Relaxed structures from a DFT study of the aqueous cleavage of the Si-O bond of Si(OH)3-OSi(OH)3 (a cluster model of SiO2) by F⁻; 2 further explicit waters

They can include metastable forms and fragments. Learned potentials proposed many of the starting structures.

The reactants' complex (1 F, 10 H, 9 O and 2 Si atoms, charge -1, singlet), relaxed in B3LYP-D4 in a continuum of water:
22
pbc="F F F"
O -1.529 -0.805 1.708
Si 0.094 -0.976 1.74
O 0.654 -2.182 0.803
O 0.409 -1.33 3.308
O 0.805 0.428 1.303
Si 1.106 1.579 0.183
O 1.876 0.91 -1.085
O -0.282 2.345 -0.204
O 2.037 2.774 0.804
F 1.154 -1.476 -1.587
O -2.259 0.519 -0.544
O -1.245 -1.04 -2.462
H -1.907 -0.342 0.918
H 0.869 -1.956 -0.155
H 1.285 -1.68 3.528
H 1.628 -0.037 -1.326
H -1.074 1.771 -0.357
H 2.979 2.595 0.942
H -1.952 -0.049 -1.307
H -3.179 0.76 -0.729
H -1.163 -0.588 -3.315
H -0.307 -1.216 -2.165

The products' complex (1 F, 10 H, 9 O and 2 Si atoms, charge -1, singlet), relaxed in B3LYP-D4 in a continuum of water:
22
pbc="F F F"
O -0.004 -1.962 -1.574
Si -1.473 -1.33 -1.255
O -1.787 -1.342 0.375
O -2.504 -2.313 -2.061
O -1.647 0.214 -1.712
Si -0.224 1.979 1.101
O 0.033 1.659 -0.429
O -1.308 0.965 1.815
O 1.127 2.104 2.027
F -0.892 3.449 1.316
O 1.876 -0.107 -0.974
O 2.889 0.059 1.574
H 0.768 -1.363 -1.394
H -1.591 -2.148 0.878
H -3.455 -2.203 -1.913
H -1.019 0.867 -1.229
H -1.512 0.131 1.334
H 1.786 1.37 1.934
H 1.22 0.647 -0.808
H 2.446 0.183 -1.702
H 2.651 -0.747 2.057
H 2.621 -0.112 0.638

An intermediate (1 F, 10 H, 9 O and 2 Si atoms, charge -1, singlet), relaxed in B3LYP-D4 in a continuum of water:
22
pbc="F F F"
O 1.516 -1.208 -2.195
Si 1.547 -0.376 -0.78
O 2.09 -1.351 0.441
O 2.6 0.862 -1.013
O 0.086 0.165 -0.4
Si -1.138 0.123 0.8
O -0.248 -0.936 1.772
O -0.97 1.792 1.027
O -2.222 -0.513 -0.332
F -2.42 0.115 1.998
O 1.577 2.816 0.641
O -1.082 -2.143 -2.271
H 0.632 -1.625 -2.353
H 1.401 -1.413 1.14
H 2.39 1.629 -0.424
H -0.682 -1.181 2.601
H -1.549 2.156 1.713
H -3.101 -0.704 0.026
H 0.667 2.466 0.808
H 1.988 2.869 1.517
H -1.525 -1.551 -1.614
H -1.556 -1.993 -3.103
